Relaxed structures from a DFT study of As on P's site at the intrinsic stacking fault on (111) in GaP (F-43m)

They can include metastable forms, forms that only their symmetry keeps from distorting, and reference structures, such as a clean host or a free molecule. Many lattices were held, and may come from another functional. Learned potentials proposed many of the starting structures, and made any amorphous part.

A periodic cell with the fault and a point defect at one site (1 As, 96 Ga and 95 P atoms), relaxed in r2SCAN:
192
Lattice="11.5961 -6.695 0 0 13.3901 0 0 0 25.2799" pbc="T T T"
P 9.656 -3.332 2.349
P 7.731 0.001 2.347
P 9.654 3.334 2.349
P 1.941 3.363 2.349
P 0.001 6.699 2.35
P 3.866 6.696 2.348
P 7.714 6.695 2.349
P 5.801 -3.348 2.35
As -0.001 0.001 2.351
P 3.882 0 2.35
P 5.796 3.347 2.35
P 1.942 10.029 2.35
Ga 7.732 -4.463 3.141
Ga 5.808 -1.117 3.14
Ga 9.662 -1.105 3.14
Ga 3.864 2.232 3.141
Ga 7.724 2.226 3.14
Ga 1.936 5.589 3.14
Ga 5.79 5.577 3.14
Ga 0 8.929 3.141
Ga 3.872 8.921 3.14
Ga 1.981 -1.143 3.159
Ga 0 2.29 3.159
Ga 9.615 5.552 3.159
P 7.729 -4.462 5.507
P 1.941 -1.119 5.52
P 5.8 -1.116 5.508
P 9.663 -1.111 5.508
P -0.001 2.243 5.52
P 3.866 2.233 5.507
P 7.728 2.233 5.508
P 1.932 5.584 5.508
P 5.795 5.579 5.508
P 9.654 5.576 5.521
P 0 8.93 5.508
P 3.867 8.928 5.508
Ga 9.661 -5.576 6.296
Ga 3.871 -2.233 6.306
Ga 7.733 -2.23 6.297
Ga 1.934 1.119 6.296
Ga 5.798 1.115 6.297
Ga 9.662 1.119 6.297
Ga 0 4.472 6.305
Ga 3.862 4.465 6.297
Ga 7.724 4.462 6.306
Ga 1.933 7.814 6.297
Ga 5.798 7.81 6.297
Ga 0 11.16 6.296
P 9.662 -5.577 8.662
P 3.868 -2.232 8.669
P 7.731 -2.23 8.663
P 1.933 1.118 8.662
P 5.797 1.117 8.663
P 9.662 1.119 8.663
P 0 4.47 8.668
P 3.864 4.465 8.663
P 7.726 4.463 8.669
P 1.932 7.814 8.663
P 5.798 7.812 8.663
P -0.001 11.16 8.662
Ga 5.801 -3.347 9.46
Ga 9.664 -3.345 9.457
Ga 0 0.002 9.454
Ga 3.865 0.002 9.457
Ga 7.73 0.002 9.456
Ga 1.932 3.35 9.457
Ga 5.794 3.348 9.46
Ga 9.663 3.35 9.457
Ga -0.001 6.701 9.459
Ga 3.865 6.697 9.456
Ga 7.73 6.697 9.457
Ga 1.932 10.045 9.457
P 5.799 -3.347 11.836
P 9.663 -3.346 11.833
P 0 0.002 11.832
P 3.865 0.001 11.834
P 7.73 0.002 11.833
P 1.932 3.349 11.834
P 5.796 3.348 11.836
P 9.663 3.349 11.834
P -0.001 6.699 11.835
P 3.865 6.697 11.833
P 7.73 6.697 11.834
P 1.932 10.044 11.834
Ga 9.663 -5.578 12.628
Ga 3.865 -2.23 12.629
Ga 7.731 -2.23 12.63
Ga 1.932 1.117 12.629
Ga 5.797 1.116 12.63
Ga 9.662 1.118 12.63
Ga -0.001 4.465 12.628
Ga 3.864 4.465 12.63
Ga 7.73 4.465 12.629
Ga 1.933 7.813 12.63
Ga 5.797 7.811 12.63
Ga -0.001 11.16 12.629
P 9.663 -5.578 15.005
P 3.865 -2.23 15.005
P 7.731 -2.23 15.006
P 1.933 1.117 15.005
P 5.798 1.117 15.006
P 9.663 1.117 15.006
P 0 4.465 15.004
P 3.865 4.465 15.006
P 7.731 4.465 15.005
P 1.933 7.812 15.006
P 5.798 7.812 15.007
P 0 11.16 15.005
Ga 5.798 -3.346 15.795
Ga 9.664 -3.346 15.795
Ga 0 0.002 15.795
Ga 3.865 0.002 15.796
Ga 7.731 0.001 15.797
Ga 1.933 3.349 15.795
Ga 5.799 3.349 15.795
Ga 9.663 3.349 15.796
Ga 0 6.696 15.795
Ga 3.866 6.696 15.797
Ga 7.731 6.697 15.796
Ga 1.933 10.044 15.796
P 5.797 -3.346 18.16
P 9.663 -3.347 18.16
P 0 0 18.16
P 3.866 0 18.161
P 7.731 0 18.162
P 1.933 3.348 18.16
P 5.8 3.349 18.16
P 9.663 3.348 18.161
P 0 6.694 18.159
P 3.866 6.696 18.162
P 7.73 6.696 18.161
P 1.933 10.043 18.161
Ga 7.73 -4.462 18.945
Ga 1.933 -1.115 18.948
Ga 5.798 -1.115 18.95
Ga 9.664 -1.116 18.949
Ga 0 2.233 18.948
Ga 3.867 2.233 18.945
Ga 7.731 2.232 18.95
Ga 1.933 5.579 18.949
Ga 5.798 5.58 18.95
Ga 9.663 5.58 18.948
Ga 0 8.926 18.945
Ga 3.865 8.927 18.95
P 7.727 -4.461 21.311
P 1.933 -1.116 21.314
P 5.798 -1.116 21.317
P 9.664 -1.116 21.316
P 0.001 2.232 21.313
P 3.87 2.233 21.31
P 7.732 2.232 21.317
P 1.933 5.579 21.316
P 5.799 5.579 21.317
P 9.663 5.579 21.314
P 0.001 8.922 21.31
P 3.865 8.927 21.317
Ga 9.658 -5.576 22.095
Ga 3.865 -2.231 22.105
Ga 7.732 -2.232 22.105
Ga 1.939 1.119 22.095
Ga 5.799 1.115 22.105
Ga 9.664 1.115 22.104
Ga 0.001 4.462 22.104
Ga 3.866 4.463 22.105
Ga 7.732 4.463 22.105
Ga 1.933 7.81 22.105
Ga 5.798 7.81 22.105
Ga 0 11.152 22.096
P 9.656 -5.575 24.459
P 3.867 -2.232 24.473
P 7.731 -2.232 24.472
P 1.942 1.121 24.459
P 5.798 1.116 24.472
P 9.664 1.116 24.471
P 0 4.464 24.472
P 3.866 4.463 24.472
P 7.73 4.463 24.472
P 1.933 7.811 24.472
P 5.798 7.811 24.472
P 0.001 11.149 24.459
Ga 0.001 0 25.204
Ga 5.8 -3.348 25.263
Ga 9.665 -3.346 25.261
Ga 3.866 -0.001 25.262
Ga 7.732 0 25.26
Ga 1.932 3.349 25.261
Ga 5.798 3.347 25.263
Ga 9.663 3.348 25.261
Ga 0.001 6.696 25.263
Ga 3.866 6.695 25.26
Ga 7.731 6.694 25.261
Ga 1.935 10.043 25.262

A periodic cell with the fault and a point defect at one site (1 As, 96 Ga and 95 P atoms), relaxed in r2SCAN:
192
Lattice="11.5961 -6.695 0 0 13.3901 0 0 0 25.2799" pbc="T T T"
Ga 3.915 -0.026 0.003
Ga 1.935 3.405 0.003
Ga 11.549 6.668 0.003
P 5.801 -3.347 2.352
P 9.664 -3.346 2.351
P 3.876 -0.004 2.364
P 7.733 0 2.352
P 5.8 3.349 2.351
P 9.663 3.348 2.352
P 1.934 3.358 2.365
P 0.002 6.698 2.352
P 3.867 6.698 2.352
P 7.731 6.695 2.352
P 11.589 6.691 2.365
P 1.934 10.043 2.351
Ga 7.733 -4.464 3.141
Ga 1.934 -1.117 3.14
Ga 9.666 -1.114 3.141
Ga 0 2.234 3.14
Ga 3.868 2.233 3.14
Ga 7.732 2.231 3.141
Ga 5.798 5.581 3.141
Ga 0 8.929 3.141
Ga 3.868 8.928 3.141
Ga 5.806 -1.118 3.15
Ga 1.934 5.587 3.15
Ga 9.659 5.577 3.15
P 7.732 -4.463 5.508
P 1.934 -1.116 5.507
P 5.802 -1.117 5.514
P 9.665 -1.116 5.508
P 0.001 2.232 5.507
P 3.867 2.232 5.507
P 7.731 2.232 5.507
P 1.933 5.583 5.515
P 5.798 5.579 5.507
P 9.661 5.578 5.515
P 0.001 8.928 5.508
P 3.866 8.928 5.508
Ga 9.664 -5.579 6.297
Ga 3.866 -2.231 6.297
Ga 7.735 -2.233 6.299
Ga 1.934 1.116 6.295
Ga 5.799 1.116 6.297
Ga 9.664 1.117 6.295
Ga 0.001 4.463 6.297
Ga 3.866 4.464 6.297
Ga 7.729 4.463 6.299
Ga 1.934 7.815 6.299
Ga 5.799 7.811 6.295
Ga 0.001 11.159 6.297
P 9.663 -5.579 8.662
P 3.865 -2.231 8.662
P 7.732 -2.232 8.664
P 1.933 1.116 8.661
P 5.798 1.116 8.662
P 9.663 1.116 8.661
P 0 4.463 8.662
P 3.865 4.463 8.662
P 7.73 4.463 8.664
P 1.933 7.812 8.664
P 5.798 7.811 8.661
P 0 11.159 8.662
Ga 5.798 -3.347 9.454
Ga 9.664 -3.348 9.457
Ga 0 0.001 9.455
Ga 3.865 0 9.455
Ga 7.731 0.001 9.455
Ga 1.933 3.348 9.455
Ga 5.797 3.348 9.456
Ga 9.664 3.348 9.455
Ga -0.001 6.695 9.454
Ga 3.866 6.695 9.455
Ga 7.731 6.696 9.455
Ga 1.933 10.043 9.457
P 5.797 -3.348 11.831
P 9.662 -3.347 11.833
P -0.001 0 11.832
P 3.864 0 11.832
P 7.73 0.001 11.832
P 11.595 0 11.831
P 1.932 3.347 11.832
P 5.797 3.348 11.833
P 9.663 3.347 11.832
P 3.865 6.695 11.832
P 7.73 6.696 11.832
P 1.932 10.042 11.833
Ga 9.662 -5.58 12.628
Ga 3.864 -2.232 12.627
Ga 7.729 -2.231 12.626
Ga 1.932 1.116 12.628
Ga 5.797 1.116 12.627
Ga 9.662 1.116 12.628
Ga -0.001 4.463 12.628
Ga 3.864 4.463 12.627
Ga 7.731 4.464 12.627
Ga 11.595 4.463 12.628
Ga 1.932 7.81 12.627
Ga 5.797 7.811 12.628
P 9.662 -5.578 15.004
P 3.864 -2.231 15.004
P 7.728 -2.23 15.002
P 11.595 -2.231 15.004
P 1.932 1.116 15.005
P 5.798 1.117 15.004
P 9.663 1.116 15.005
P 3.865 4.464 15.004
P 7.732 4.465 15.003
P 1.932 7.809 15.003
P 5.797 7.811 15.004
P 0 11.158 15.004
Ga 5.797 -3.347 15.795
Ga 9.66 -3.345 15.791
Ga -0.001 0 15.794
Ga 3.866 0.001 15.794
Ga 7.73 0.001 15.795
Ga 1.932 3.349 15.794
Ga 5.8 3.35 15.791
Ga 9.664 3.348 15.795
Ga -0.001 6.695 15.795
Ga 3.865 6.695 15.795
Ga 7.731 6.696 15.795
Ga 1.932 10.04 15.791
P 5.797 -3.347 18.161
P 9.658 -3.344 18.155
P -0.001 0 18.159
P 3.865 0 18.159
P 7.73 0.001 18.161
P 1.932 3.348 18.159
P 9.664 3.348 18.161
P 5.802 3.351 18.155
P -0.001 6.695 18.161
P 3.865 6.695 18.161
P 7.731 6.696 18.161
P 1.932 10.037 18.155
Ga 7.73 -4.462 18.949
Ga 11.589 -4.459 18.939
Ga 5.797 -1.115 18.949
Ga 9.662 -1.115 18.949
Ga 3.87 2.235 18.94
Ga 7.731 2.233 18.949
Ga 1.932 5.579 18.949
Ga 5.798 5.58 18.949
Ga 9.663 5.58 18.949
Ga 0 8.926 18.949
Ga 3.865 8.926 18.949
Ga 1.932 12.268 18.939
P 7.731 -4.463 21.316
P 11.587 -4.458 21.303
P 5.799 -1.116 21.316
P 9.664 -1.115 21.316
P 3.874 2.237 21.303
P 7.731 2.233 21.316
P 1.933 5.581 21.317
P 5.798 5.58 21.316
P 9.663 5.579 21.316
P 0 8.927 21.316
P 3.865 8.927 21.316
P 1.933 12.265 21.303
Ga 1.933 1.116 22.046
Ga 9.663 -5.58 22.106
Ga 3.867 -2.231 22.106
Ga 7.732 -2.231 22.107
Ga 5.799 1.115 22.105
Ga 9.663 1.117 22.105
Ga 0.001 4.465 22.106
Ga 3.864 4.466 22.105
Ga 7.73 4.464 22.107
Ga 11.595 4.464 22.105
Ga 1.933 7.813 22.107
Ga 5.798 7.811 22.105
P 7.734 -2.232 24.474
P 11.59 -2.216 24.474
As 1.934 1.117 24.474
P 5.816 1.116 24.473
P 9.664 1.117 24.472
P 3.874 4.479 24.473
P 7.73 4.463 24.474
P 11.589 4.451 24.474
P 1.934 7.814 24.474
P 5.799 7.812 24.472
P 9.649 7.811 24.474
P 3.875 11.146 24.474
Ga 5.806 -3.353 25.264
Ga 9.666 -3.347 25.265
Ga 7.741 -0.002 25.264
Ga 11.595 0.011 25.265
Ga 5.799 3.348 25.264
Ga 9.658 3.342 25.264
Ga 3.869 6.705 25.264
Ga 7.723 6.694 25.264
Ga 1.934 10.045 25.264
